Relaxed structures: Pm-3m SrTiO3(100) on Cmcm BaZnOS(010)

3 cells of SrTiO3(100) on 2 of BaZnOS(010), with [010] along [100]; the film is strained by +4.1% and +0.8% in the plane and −1.1% along its normal. The learned potential PET-MAD placed the film on the substrate, for up to three pairs of terminations. DFT then relaxed up to 6 Å on each side of the interface, with the rest of the substrate held and the rest of the film rigid, and the same atoms of each slab alone.

The interface (12 Ba, 57 O, 12 S, 15 Sr, 15 Ti and 12 Zn atoms), relaxed in r2SCAN+rVV10:
123
Lattice="3.932 0 0 0 12.1887 0 0 0 50.4" pbc="T T F"
S 1.965 1.525 6.519
S 1.965 7.619 6.519
Zn 3.93 1.521 7.687
Ba 1.967 4.568 7.687
Zn 3.93 7.616 7.687
Ba 1.967 10.662 7.687
O 3.928 3.073 8.981
O 3.929 6.058 8.971
O 3.928 9.168 8.981
O 3.929 12.152 8.971
Ba 1.97 1.526 10.325
Zn 0 4.57 10.269
Ba 1.97 7.62 10.325
Zn 0 10.664 10.269
S 1.966 4.571 11.465
S 1.966 10.665 11.465
S 0 1.524 12.917
S 0 7.618 12.917
Ba 0 4.571 14.029
Ba 0 10.665 14.029
Zn 1.966 1.524 14.136
Zn 1.966 7.618 14.136
O 1.966 0 15.4
O 1.966 3.047 15.4
O 1.966 6.094 15.4
O 1.966 9.142 15.4
Zn 1.966 4.571 16.664
Zn 1.966 10.665 16.664
Ba 0 1.524 16.772
Ba 0 7.618 16.772
S 0 4.571 17.884
S 0 10.665 17.884
S 1.967 1.529 19.318
S 1.967 7.605 19.323
Ba 1.968 10.701 20.436
Ba 1.963 4.525 20.462
Zn 0.003 7.598 20.512
Zn 0.001 1.524 20.56
O 0.003 0.012 21.796
O 3.929 3.01 21.838
O 3.929 6.117 21.829
O 0.002 9.088 21.81
Zn 0.007 10.665 23.021
Zn 3.927 4.551 23.075
Ba 1.98 7.619 23.101
Ba 1.975 1.517 23.326
S 1.971 10.66 24.125
S 1.958 4.576 24.211
O 1.9 1.635 26.117
O 3.849 7.499 26.372
Ti 1.795 3.388 26.557
O 3.889 3.534 26.62
Ti 1.799 11.264 26.619
O 3.888 11.533 26.569
Ti 1.827 7.323 26.791
O 1.86 9.524 26.889
O 1.876 5.559 26.967
Sr 3.817 1.307 28.233
O 1.906 11.78 28.448
O 1.905 3.251 28.475
Sr 3.825 5.234 28.525
Sr 3.809 9.441 28.531
O 1.851 7.595 28.562
Ti 1.861 3.221 30.423
O 3.853 3.434 30.431
O 1.874 5.5 30.401
O 1.876 9.607 30.4
Ti 1.826 11.471 30.412
O 3.86 11.571 30.394
O 1.883 1.408 30.524
Ti 1.87 7.34 30.473
O 3.834 7.506 30.459
Sr 3.841 1.371 32.352
O 1.875 3.403 32.352
Sr 3.841 5.434 32.352
O 1.875 7.466 32.352
Sr 3.841 9.497 32.352
O 1.875 11.529 32.352
O 1.875 1.371 34.281
Ti 1.875 3.403 34.281
O 3.841 3.403 34.281
O 1.875 5.434 34.281
Ti 1.875 7.466 34.281
O 3.841 7.466 34.281
O 1.875 9.497 34.281
Ti 1.875 11.529 34.281
O 3.841 11.529 34.281
Sr 3.841 1.371 36.21
O 1.875 3.403 36.21
Sr 3.841 5.434 36.21
O 1.875 7.466 36.21
Sr 3.841 9.497 36.21
O 1.875 11.529 36.21
O 1.875 1.371 38.139
Ti 1.875 3.403 38.139
O 3.841 3.403 38.139
O 1.875 5.434 38.139
Ti 1.875 7.466 38.139
O 3.841 7.466 38.139
O 1.875 9.497 38.139
Ti 1.875 11.529 38.139
O 3.841 11.529 38.139
Sr 3.841 1.429 39.992
O 1.876 3.362 40.048
Sr 3.841 5.492 39.992
O 1.876 7.425 40.048
Sr 3.841 9.555 39.992
O 1.876 11.488 40.048
O 1.873 1.333 41.989
O 3.84 3.404 41.977
Ti 1.863 3.519 42.033
O 1.873 5.396 41.989
O 3.84 7.467 41.977
Ti 1.863 7.582 42.033
O 1.873 9.459 41.989
O 3.84 11.53 41.977
Ti 1.863 11.644 42.033
Sr 3.834 1.511 43.668
Sr 3.834 5.574 43.668
Sr 3.834 9.636 43.668
O 1.878 3.312 43.9
O 1.878 7.375 43.9
O 1.878 11.438 43.9

The strained slab of Pm-3m SrTiO3(100) alone (45 O, 15 Sr and 15 Ti atoms), relaxed in r2SCAN+rVV10:
75
Lattice="3.932 0 0 0 12.1887 0 0 0 30.72" pbc="T T F"
O 3.881 3.338 6.697
O 3.881 7.401 6.697
O 3.881 11.463 6.697
O 1.892 1.254 6.787
Ti 1.824 3.527 6.813
O 1.892 5.317 6.787
Ti 1.824 7.59 6.813
O 1.892 9.38 6.787
Ti 1.824 11.653 6.813
Sr 3.821 1.462 8.516
Sr 3.821 5.525 8.516
Sr 3.821 9.588 8.516
O 1.892 3.33 8.632
O 1.892 7.393 8.632
O 1.892 11.456 8.632
O 1.879 1.295 10.563
O 3.853 3.351 10.566
Ti 1.84 3.519 10.575
O 1.879 5.358 10.563
O 3.853 7.413 10.566
Ti 1.84 7.581 10.575
O 1.879 9.421 10.563
O 3.853 11.476 10.566
Ti 1.84 11.644 10.575
Sr 3.842 1.367 12.482
O 1.876 3.399 12.482
Sr 3.842 5.43 12.482
O 1.876 7.462 12.482
Sr 3.842 9.493 12.482
O 1.876 11.525 12.482
O 1.876 1.367 14.411
Ti 1.876 3.399 14.411
O 3.842 3.399 14.411
O 1.876 5.43 14.411
Ti 1.876 7.462 14.411
O 3.842 7.462 14.411
O 1.876 9.493 14.411
Ti 1.876 11.525 14.411
O 3.842 11.525 14.411
Sr 3.842 1.367 16.34
O 1.876 3.399 16.34
Sr 3.842 5.43 16.34
O 1.876 7.462 16.34
Sr 3.842 9.493 16.34
O 1.876 11.525 16.34
O 1.876 1.367 18.269
Ti 1.876 3.399 18.269
O 3.842 3.399 18.269
O 1.876 5.43 18.269
Ti 1.876 7.462 18.269
O 3.842 7.462 18.269
O 1.876 9.493 18.269
Ti 1.876 11.525 18.269
O 3.842 11.525 18.269
Sr 3.843 1.425 20.123
Sr 3.843 5.488 20.123
Sr 3.843 9.551 20.123
O 1.877 3.358 20.178
O 1.877 7.421 20.178
O 1.877 11.483 20.178
O 1.875 1.329 22.119
O 3.842 3.4 22.107
O 1.875 5.392 22.119
O 3.842 7.463 22.107
O 1.875 9.455 22.119
O 3.842 11.526 22.107
Ti 1.865 3.515 22.163
Ti 1.865 7.577 22.163
Ti 1.865 11.64 22.163
Sr 3.835 1.507 23.798
Sr 3.835 5.57 23.798
Sr 3.835 9.633 23.798
O 1.88 3.308 24.03
O 1.88 7.371 24.03
O 1.88 11.434 24.03

The interface (12 Ba, 57 O, 12 S, 15 Sr, 15 Ti and 12 Zn atoms), relaxed in r2SCAN+rVV10:
123
Lattice="3.932 0 0 0 12.1887 0 0 0 51.2" pbc="T T F"
S 1.965 1.525 6.769
S 1.965 7.619 6.769
Zn 3.93 1.521 7.937
Ba 1.967 4.568 7.937
Zn 3.93 7.616 7.937
Ba 1.967 10.662 7.937
O 3.928 3.073 9.231
O 3.929 6.058 9.22
O 3.928 9.168 9.231
O 3.929 12.152 9.22
Zn 0 4.57 10.519
Zn 0 10.664 10.519
Ba 1.97 1.526 10.575
Ba 1.97 7.62 10.575
S 1.966 4.571 11.714
S 1.966 10.665 11.714
S 0 1.524 13.166
S 0 7.618 13.166
Ba 0 4.571 14.278
Ba 0 10.665 14.278
Zn 1.966 1.524 14.386
Zn 1.966 7.618 14.386
O 1.966 0 15.65
O 1.966 3.047 15.65
O 1.966 6.094 15.65
O 1.966 9.142 15.65
Zn 1.966 4.571 16.913
Zn 1.966 10.665 16.913
Ba 0 1.524 17.021
Ba 0 7.618 17.021
S 0 4.571 18.133
S 0 10.665 18.133
S 1.959 1.539 19.567
S 1.959 7.6 19.575
Ba 1.945 4.571 20.747
Ba 1.962 10.661 20.684
Zn 3.925 1.545 20.77
Zn 3.926 7.591 20.785
O 3.928 0.035 22.033
O 3.907 3.012 22.096
O 3.907 6.127 22.11
O 3.929 9.097 22.05
Zn 3.93 10.665 23.273
Ba 1.975 1.498 23.394
Zn 3.893 4.566 23.391
Ba 1.977 7.643 23.423
S 1.962 10.678 24.38
S 1.917 4.553 24.556
O 3.666 0.755 27.019
O 3.672 8.408 27.009
O 3.71 4.558 27.192
Sr 1.698 6.341 27.344
Sr 1.683 10.452 27.296
Sr 1.686 2.497 27.351
O 3.657 10.653 28.841
O 1.698 0.446 28.947
Ti 3.653 0.384 28.888
Ti 3.658 8.418 28.931
Ti 3.656 4.395 29.035
O 1.701 8.559 28.972
O 3.666 2.509 29.103
O 1.714 4.497 29.091
O 3.665 6.559 29.081
O 3.666 0.421 30.907
O 3.668 8.639 30.91
Sr 1.696 2.408 31.004
O 3.683 4.561 30.977
Sr 1.698 6.497 31.015
Sr 1.698 10.572 30.965
O 1.701 0.443 32.847
Ti 3.667 0.443 32.847
O 3.667 2.474 32.847
O 1.701 4.506 32.847
Ti 3.667 4.506 32.847
O 3.667 6.537 32.847
O 1.701 8.568 32.847
Ti 3.667 8.568 32.847
O 3.667 10.6 32.847
O 3.667 0.443 34.776
Sr 1.701 2.474 34.776
O 3.667 4.506 34.776
Sr 1.701 6.537 34.776
O 3.667 8.568 34.776
Sr 1.701 10.6 34.776
O 1.701 0.443 36.705
Ti 3.667 0.443 36.705
O 3.667 2.474 36.705
O 1.701 4.506 36.705
Ti 3.667 4.506 36.705
O 3.667 6.537 36.705
O 1.701 8.568 36.705
Ti 3.667 8.568 36.705
O 3.667 10.6 36.705
O 3.667 0.443 38.634
Sr 1.701 2.474 38.634
O 3.667 4.506 38.634
Sr 1.701 6.537 38.634
O 3.667 8.568 38.634
Sr 1.701 10.6 38.634
Ti 3.639 0.322 40.536
O 1.711 0.495 40.549
Ti 3.639 4.385 40.536
O 1.711 4.558 40.549
Ti 3.639 8.447 40.536
O 1.711 8.621 40.549
O 3.671 2.552 40.553
O 3.671 6.615 40.553
O 3.671 10.678 40.553
O 3.679 0.51 42.48
O 3.679 4.573 42.48
O 3.679 8.636 42.48
Sr 1.683 2.375 42.596
Sr 1.683 6.437 42.596
Sr 1.683 10.5 42.596
Ti 3.627 0.313 44.297
O 3.681 2.585 44.329
Ti 3.627 4.375 44.297
O 3.681 6.648 44.329
Ti 3.627 8.438 44.297
O 3.681 10.711 44.329
O 1.734 0.501 44.425
O 1.734 4.564 44.425
O 1.734 8.627 44.425

The strained slab of Pm-3m SrTiO3(100) alone (45 O, 15 Sr and 15 Ti atoms), relaxed in r2SCAN+rVV10:
75
Lattice="3.932 0 0 0 12.1887 0 0 0 30.72" pbc="T T F"
O 3.649 0.531 6.685
O 3.649 4.594 6.685
O 3.648 8.657 6.686
Sr 1.675 2.347 6.923
Sr 1.675 6.409 6.923
Sr 1.674 10.473 6.923
Ti 3.641 0.336 8.556
O 1.681 0.439 8.609
O 3.645 2.512 8.605
Ti 3.642 4.399 8.557
O 1.681 4.502 8.609
O 3.645 6.575 8.605
Ti 3.641 8.462 8.557
O 1.681 8.565 8.609
O 3.645 10.638 8.605
O 3.647 0.483 10.537
O 3.648 4.546 10.537
O 3.647 8.609 10.537
Sr 1.678 2.434 10.599
Sr 1.679 6.497 10.599
Sr 1.679 10.56 10.599
O 1.681 0.449 12.451
Ti 3.647 0.449 12.451
O 3.647 2.481 12.451
O 1.681 4.512 12.451
Ti 3.647 4.512 12.451
O 3.647 6.544 12.451
O 1.681 8.575 12.451
Ti 3.647 8.575 12.451
O 3.647 10.607 12.451
O 3.647 0.449 14.379
Sr 1.681 2.481 14.379
O 3.647 4.512 14.379
Sr 1.681 6.544 14.379
O 3.647 8.575 14.379
Sr 1.681 10.607 14.379
O 1.681 0.449 16.308
Ti 3.647 0.449 16.308
O 3.647 2.481 16.308
O 1.681 4.512 16.308
Ti 3.647 4.512 16.308
O 3.647 6.544 16.308
O 1.681 8.575 16.308
Ti 3.647 8.575 16.308
O 3.647 10.607 16.308
O 3.647 0.449 18.237
Sr 1.681 2.481 18.237
O 3.647 4.512 18.237
Sr 1.681 6.544 18.237
O 3.647 8.575 18.237
Sr 1.681 10.607 18.237
Ti 3.619 0.329 20.139
Ti 3.619 4.391 20.139
Ti 3.619 8.454 20.139
O 1.691 0.502 20.152
O 3.65 2.559 20.157
O 1.691 4.565 20.152
O 3.65 6.622 20.157
O 1.691 8.628 20.152
O 3.65 10.684 20.157
O 3.658 0.517 22.083
O 3.658 4.58 22.083
O 3.658 8.643 22.083
Sr 1.663 2.381 22.199
Sr 1.663 6.444 22.199
Sr 1.663 10.507 22.199
Ti 3.607 0.319 23.901
O 3.66 2.592 23.932
Ti 3.607 4.382 23.901
O 3.66 6.655 23.932
Ti 3.607 8.445 23.901
O 3.66 10.718 23.932
O 1.713 0.508 24.028
O 1.713 4.571 24.028
O 1.713 8.634 24.028
